Relaxed crystal structures

Sr2HgO2I2 (C2/m), relaxed in r2SCAN+rVV10:
{"group": "C2/m", "cell": {"a": 12.119, "b": 4.181, "c": 8.543, "beta": 123.49}, "sites": [["Sr", "4i", 0.1981, 0, 0.7846], ["Hg", "2a", 0, 0, 0], ["O", "4i", 0.1875, 0, 0.0654], ["I", "4i", 0.4209, 0, 0.6358]]}

Sr(BrO3)2 (Fdd2), relaxed in r2SCAN+rVV10:
{"group": "Fdd2", "cell": {"a": 12.79, "b": 11.896, "c": 7.493}, "sites": [["Sr", "8a", 0, 0, 0], ["Br", "16b", 0.2317, 0.0575, 0.6957], ["O", "16b", 0.3091, 0.9543, 0.6228], ["O", "16b", 0.1217, -0.0121, 0.7324], ["O", "16b", 0.2049, 0.1295, 0.5135]]}

Sr(IO3)2 (Fdd2), relaxed in r2SCAN+rVV10:
{"group": "Fdd2", "cell": {"a": 13.064, "b": 12.344, "c": 7.465}, "sites": [["Sr", "8a", 0, 0, 0], ["I", "16b", 0.2367, 0.0627, 0.7139], ["O", "16b", 0.3109, 0.9521, 0.6214], ["O", "16b", 0.1162, 0.9928, 0.7337], ["O", "16b", 0.2071, 0.1326, 0.508]]}

K2Sr2OI4 (Ibam), relaxed in r2SCAN+rVV10:
{"group": "Ibam", "cell": {"a": 7.09, "b": 27.37, "c": 6.667}, "sites": [["Sr", "8j", 0.1703, 0.0442, 0], ["O", "4a", 0, 0, 0.25], ["I", "8j", 0.6595, 0.0715, 0], ["I", "8j", 0.2088, 0.1797, 0], ["K", "8j", 0.7125, 0.1926, 0]]}

Sr3OI4 (P-1), relaxed in r2SCAN+rVV10:
{"group": "P-1", "cell": {"a": 7.031, "b": 8.167, "c": 12.052, "alpha": 105.32, "beta": 110.82, "gamma": 64.88}, "sites": [["Sr", "2i", 0.0734, 0.1403, 0.9478], ["Sr", "2i", 0.7717, 0.3801, 0.2068], ["Sr", "2i", 0.3524, 0.0606, 0.2974], ["O", "2i", 1.0364, 0.1191, 0.1326], ["I", "2i", 0.4941, 0.2416, 0.9329], ["I", "2i", 0.2021, 0.4842, 0.1982], ["I", "2i", 0.8472, 0.0499, 0.3339], ["I", "2i", 0.6628, 0.6934, 0.4427]]}

Sr3OI3Br (P-1), relaxed in r2SCAN+rVV10:
{"group": "P-1", "cell": {"a": 8.182, "b": 8, "c": 9.143, "alpha": 94.54, "beta": 88.19, "gamma": 113.45}, "sites": [["Sr", "2i", 0.2007, 0.1441, 0.9165], ["Sr", "2i", 0.0178, 0.3571, 0.2445], ["Sr", "2i", 0.265, 0.0592, 0.3318], ["O", "2i", 0.0682, 0.0999, 0.1612], ["I", "2i", 0.7714, 0.2503, 0.9478], ["I", "2i", 0.4613, 0.4673, 0.2196], ["Br", "2i", 0.6527, 0.0532, 0.3416], ["I", "2i", 0.9065, 0.7022, 0.418]]}

Sr3OI3Br (P-1), relaxed in r2SCAN+rVV10:
{"group": "P-1", "cell": {"a": 9.221, "b": 7.797, "c": 8.473, "alpha": 102.07, "beta": 91.99, "gamma": 117.64}, "sites": [["Sr", "2i", 0.1861, 0.1341, 0.9198], ["Sr", "2i", 0.0768, 0.4366, 0.2823], ["Sr", "2i", 0.2617, 0.1128, 0.3723], ["O", "2i", 0.0815, 0.1392, 0.1785], ["I", "2i", 0.7688, 0.2347, 0.9514], ["I", "2i", 0.4749, 0.5287, 0.2512], ["I", "2i", 0.6864, 0.1584, 0.386], ["Br", "2i", 0.9195, 0.7297, 0.3784]]}

Sr3OI4 (P-1), relaxed in r2SCAN+rVV10:
{"group": "P-1", "cell": {"a": 9.477, "b": 8.002, "c": 8.55, "alpha": 102.45, "beta": 92.95, "gamma": 117.58}, "sites": [["Sr", "2i", 0.1844, 0.1174, 0.9234], ["Sr", "2i", 0.087, 0.4339, 0.2784], ["Sr", "2i", 0.2693, 0.1138, 0.3668], ["O", "2i", 0.0839, 0.1368, 0.1776], ["I", "2i", 0.7721, 0.2356, 0.9522], ["I", "2i", 0.4634, 0.5236, 0.2483], ["I", "2i", 0.6831, 0.1464, 0.3833], ["I", "2i", 0.9097, 0.7148, 0.3688]]}

Ba2SrOI4 (P-1), relaxed in r2SCAN:
{"group": "P-1", "cell": {"a": 9.916, "b": 8.442, "c": 8.835, "alpha": 101.41, "beta": 93.78, "gamma": 118.95}, "sites": [["Sr", "2i", 0.1761, 0.1146, 0.927], ["Ba", "2i", 0.0846, 0.4338, 0.276], ["Ba", "2i", 0.2797, 0.1246, 0.3747], ["O", "2i", 0.0842, 0.138, 0.1721], ["I", "2i", 0.7714, 0.2185, 0.9496], ["I", "2i", 0.4638, 0.5326, 0.2379], ["I", "2i", 0.689, 0.1539, 0.382], ["I", "2i", 0.9083, 0.7202, 0.3616]]}

Sr3OI3Cl (P-1), relaxed in r2SCAN+rVV10:
{"group": "P-1", "cell": {"a": 9.09, "b": 7.673, "c": 8.478, "alpha": 102.93, "beta": 91.49, "gamma": 117.26}, "sites": [["Sr", "2i", 0.1866, 0.1397, 0.9189], ["Sr", "2i", 0.0699, 0.4467, 0.2771], ["Sr", "2i", 0.2513, 0.1169, 0.379], ["O", "2i", 0.0788, 0.1452, 0.1794], ["I", "2i", 0.7603, 0.2293, 0.9501], ["I", "2i", 0.4808, 0.5275, 0.2526], ["I", "2i", 0.6921, 0.1656, 0.3906], ["Cl", "2i", 0.9261, 0.7438, 0.3717]]}

Sr3OI3Cl (P-1), relaxed in r2SCAN:
{"group": "P-1", "cell": {"a": 9.711, "b": 7.784, "c": 8.625, "alpha": 104.92, "beta": 91.22, "gamma": 119.05}, "sites": [["Sr", "2i", 0.1863, 0.1354, 0.9273], ["Sr", "2i", 0.0561, 0.4578, 0.2575], ["Sr", "2i", 0.2278, 0.1391, 0.3837], ["O", "2i", 0.0736, 0.1612, 0.1775], ["I", "2i", 0.7476, 0.2024, 0.9379], ["I", "2i", 0.4802, 0.5303, 0.2551], ["I", "2i", 0.7248, 0.1713, 0.4015], ["Cl", "2i", 0.9199, 0.7482, 0.3374]]}

Sr3OI3Cl (P21/m), relaxed in r2SCAN+rVV10:
{"group": "P2_1/m", "cell": {"a": 8.111, "b": 4.377, "c": 15.28, "beta": 100.65}, "sites": [["Sr", "2e", 0.6748, 0.25, 0.1677], ["Sr", "2e", 0.0801, 0.75, 0.1616], ["Sr", "2e", 0.8876, 0.75, 0.363], ["O", "2e", 0.818, 0.75, 0.1992], ["I", "2e", 0.7504, 0.75, 0.97], ["I", "2e", 0.4615, 0.75, 0.2753], ["I", "2e", 0.7532, 0.25, 0.4885], ["Cl", "2e", 0.0722, 0.25, 0.2885]]}

Sr3OI3Cl (P-1), relaxed in r2SCAN+rVV10:
{"group": "P-1", "cell": {"a": 10.229, "b": 7.855, "c": 7.971, "alpha": 109.01, "beta": 106.21, "gamma": 104.26}, "sites": [["Sr", "2i", 0.1076, 0.0295, 0.8644], ["Sr", "2i", 0.1396, 0.496, 0.2749], ["Sr", "2i", 0.3278, 0.1563, 0.3891], ["O", "2i", 0.1239, 0.1756, 0.1846], ["Cl", "2i", 0.8492, 0.2468, 0.9262], ["I", "2i", 0.4377, 0.4657, 0.2036], ["I", "2i", 0.636, 0.082, 0.328], ["I", "2i", 0.8941, 0.682, 0.3753]]}
